Relaxed structures: Cmcm Sr2Ta2O7(010) on P42/mnm MnF2(100)

2 cells of Sr2Ta2O7(010) on 3 of MnF2(100), with [001] along [01-1]; the film is strained by +4.9% and +1.1% in the plane and −2.0% along its normal. The learned potential PET-MAD placed the film on the substrate, for up to three pairs of terminations. DFT then relaxed up to 6 Å on each side of the interface, with the rest of the substrate held and the rest of the film rigid, and the same atoms of each slab alone.

The interface (48 F, 24 Mn, 56 O, 16 Sr and 16 Ta atoms), relaxed in r2SCAN+rVV10:
160
Lattice="3.2897 4.8354 0 -6.5793 4.8354 0 0 0 60.48" pbc="T T F"
F 0 1.47 7.566
F -3.29 6.305 7.566
F 0 6.305 7.566
Mn -1.645 2.418 8.514
Mn 1.645 2.418 8.514
Mn -1.645 7.253 8.514
F -3.29 3.366 9.462
F 0 3.366 9.462
F -3.29 8.201 9.462
F -4.935 5.784 9.984
F -1.645 5.784 9.984
F 1.645 5.784 9.984
Mn 0 0 10.932
Mn -3.29 4.835 10.932
Mn 0 4.835 10.932
F -4.935 3.887 11.88
F -1.645 3.887 11.88
F 1.645 3.887 11.88
F 0 1.47 12.402
F -3.29 6.305 12.402
F 0 6.305 12.402
Mn -1.645 2.418 13.35
Mn 1.645 2.418 13.35
Mn -1.645 7.253 13.35
F -3.29 3.366 14.298
F 0 3.366 14.298
F -3.29 8.201 14.298
F -4.935 5.784 14.819
F -1.645 5.784 14.819
F 1.645 5.784 14.819
Mn 0 0 15.767
Mn -3.29 4.835 15.767
Mn 0 4.835 15.767
F -4.935 3.887 16.715
F -1.645 3.887 16.715
F 1.645 3.887 16.715
F 0 1.47 17.237
F -3.29 6.305 17.237
F 0 6.305 17.237
Mn -1.645 2.418 18.185
Mn 1.645 2.418 18.185
Mn -1.645 7.253 18.185
F -3.29 3.366 19.133
F 0 3.366 19.133
F -3.29 8.201 19.133
F -4.935 5.784 19.655
F -1.645 5.784 19.655
F 1.645 5.784 19.655
Mn 0 0 20.603
Mn -3.29 4.835 20.603
Mn 0 4.835 20.603
F -4.964 3.809 21.436
F -1.637 3.801 21.458
F 1.669 3.82 21.472
F 0.028 1.409 22.151
F -3.29 6.227 22.184
F -0.027 6.212 22.192
Mn 1.664 2.449 23.03
Mn -1.682 7.308 23.005
Mn -1.626 2.442 23.055
F -3.347 3.63 23.546
F 0.081 3.566 23.723
F -3.311 8.325 23.984
F 1.691 5.865 24.555
F -4.942 5.975 24.725
F -1.666 6.1 24.742
Mn -3.276 4.804 25.193
Mn -0.078 4.859 25.327
F -1.7 3.645 25.564
Mn -6.545 4.866 25.624
F -4.765 3.686 26.036
F 1.48 4.226 26.427
O -6.085 5.241 27.737
O -1.032 4.985 27.877
O -2.473 2.412 27.956
O -4.029 7.248 28.028
Sr -1.618 7.463 28.13
Sr 1.468 4.897 28.683
Ta -1.764 3.721 28.99
Ta -5.065 6.146 28.996
O -3.61 4.706 29.289
O -0.03 2.699 29.371
O -6.092 4.877 30.588
O -2.552 2.405 30.688
O -1.119 4.943 30.688
O -4.317 7.181 30.757
Sr -0.175 2.484 31.909
Sr -3.488 4.859 31.88
Ta -0.187 6.1 31.892
Ta -3.482 8.489 31.886
O 1.394 4.821 32.042
O -1.806 7.374 32.056
O -2.678 2.465 33.357
O -5.968 4.883 33.357
O -1.029 4.882 33.356
O -4.319 7.299 33.356
O -0.21 2.465 34.632
O -3.499 4.883 34.632
Ta -1.855 3.675 34.826
Sr 1.433 4.884 34.795
Ta -5.145 6.093 34.826
Sr -1.857 7.302 34.795
O -2.689 2.439 36.024
O -5.978 4.856 36.024
O -1.017 4.91 36.022
O -4.306 7.328 36.022
O 1.436 4.885 37.365
O -1.854 7.303 37.365
Ta -0.212 6.096 37.634
Ta -3.502 8.514 37.634
O -2.725 2.401 38.883
O -6.014 4.819 38.883
O -0.986 4.952 38.881
O -4.276 7.37 38.881
Sr -0.211 2.467 38.98
Sr -3.501 4.885 38.98
Sr -0.21 6.091 41.05
Sr -3.5 8.508 41.05
O -0.985 1.325 41.151
O 0.565 3.608 41.152
O -4.275 3.742 41.151
O -2.724 6.026 41.152
Ta -0.212 2.466 42.4
Ta -3.501 4.884 42.4
O -1.854 3.676 42.669
O -5.144 6.094 42.669
O -1.015 1.284 44.013
O 0.599 3.648 44.012
O -4.305 3.702 44.013
O -2.69 6.066 44.012
Sr -1.856 3.675 45.239
Ta 1.434 4.884 45.208
Sr -5.146 6.093 45.239
Ta -1.855 7.302 45.208
O -0.209 6.093 45.403
O -3.498 8.511 45.403
O -1.033 1.256 46.679
O -4.323 3.674 46.679
O 0.616 3.673 46.679
O -2.674 6.09 46.679
O -1.855 3.674 47.954
O -5.144 6.091 47.954
Ta -0.196 2.459 48.142
Ta -3.486 4.877 48.142
Sr -0.201 6.092 48.147
Sr -3.491 8.51 48.147
O 0.63 3.681 49.349
O -2.66 6.099 49.349
O -1.04 1.259 49.359
O -4.33 3.677 49.359
O -0.208 6.093 50.721
O -3.498 8.511 50.721
Ta 1.436 4.879 51.054
Ta -1.853 7.297 51.054
Sr -1.86 3.668 51.66
Sr -5.149 6.086 51.66
O -1.012 1.245 52.145
O -4.302 3.662 52.145
O 0.587 3.672 52.131
O -2.702 6.089 52.131

The strained slab of Cmcm Sr2Ta2O7(010) alone (56 O, 16 Sr and 16 Ta atoms), relaxed in r2SCAN+rVV10:
88
Lattice="3.2897 4.8354 0 -6.5793 4.8354 0 0 0 38.4" pbc="T T F"
O -2.421 2.787 7.029
O -5.709 5.203 7.03
O -0.742 5.184 7.215
O -4.033 7.603 7.215
Sr 1.739 5.308 7.556
Sr -1.551 7.725 7.559
Ta -1.623 3.947 8.208
Ta -4.913 6.365 8.208
O -0.041 2.603 8.541
O -3.329 5.022 8.541
O -2.566 2.448 9.817
O -5.854 4.864 9.817
O -0.962 4.867 9.996
O -4.252 7.285 9.996
Sr -0.098 2.6 11.12
Sr -3.387 5.018 11.12
Ta -0.103 6.189 11.113
Ta -3.392 8.607 11.113
O 1.568 4.93 11.28
O -1.722 7.346 11.281
O -2.551 2.503 12.583
O -5.841 4.92 12.583
O -0.902 4.919 12.582
O -4.192 7.337 12.582
O -0.083 2.502 13.858
O -3.373 4.92 13.858
Sr 1.56 4.922 14.021
Sr -1.73 7.339 14.021
Ta -1.728 3.712 14.052
Ta -5.018 6.13 14.052
O -2.562 2.476 15.249
O -5.851 4.894 15.249
O -0.89 4.947 15.248
O -4.179 7.365 15.248
O 1.563 4.922 16.591
O -1.727 7.34 16.591
Ta -0.085 6.134 16.86
Ta -3.375 8.551 16.86
O -2.598 2.438 18.109
O -5.888 4.856 18.109
O -0.859 4.99 18.107
O -4.149 7.407 18.107
Sr -0.084 2.505 18.206
Sr -3.374 4.922 18.206
Sr -0.084 6.128 20.277
Sr -3.373 8.546 20.277
O -0.858 1.362 20.377
O 0.692 3.645 20.378
O -4.148 3.779 20.377
O -2.597 6.063 20.378
Ta -0.085 2.503 21.626
Ta -3.374 4.921 21.626
O -1.727 3.713 21.895
O -5.017 6.131 21.895
O -0.888 1.321 23.239
O -4.178 3.739 23.239
O 0.726 3.685 23.238
O -2.563 6.103 23.238
Ta 1.561 4.921 24.433
Ta -1.728 7.339 24.433
Sr -1.729 3.712 24.465
Sr -5.019 6.13 24.465
O -0.082 6.13 24.63
O -3.372 8.548 24.63
O -0.906 1.294 25.905
O -4.196 3.711 25.905
O 0.743 3.71 25.905
O -2.547 6.128 25.905
O -1.728 3.711 27.18
O -5.018 6.129 27.18
Ta -0.07 2.497 27.368
Ta -3.359 4.914 27.368
Sr -0.074 6.13 27.373
Sr -3.364 8.547 27.373
O -0.914 1.297 28.585
O -4.203 3.714 28.585
O 0.757 3.718 28.575
O -2.533 6.136 28.575
O -0.081 6.13 29.947
O -3.371 8.548 29.947
Ta 1.563 4.916 30.28
Ta -1.726 7.334 30.28
Sr -1.733 3.706 30.886
Sr -5.023 6.123 30.886
O -0.885 1.282 31.37
O -4.175 3.7 31.37
O 0.714 3.709 31.357
O -2.576 6.127 31.357
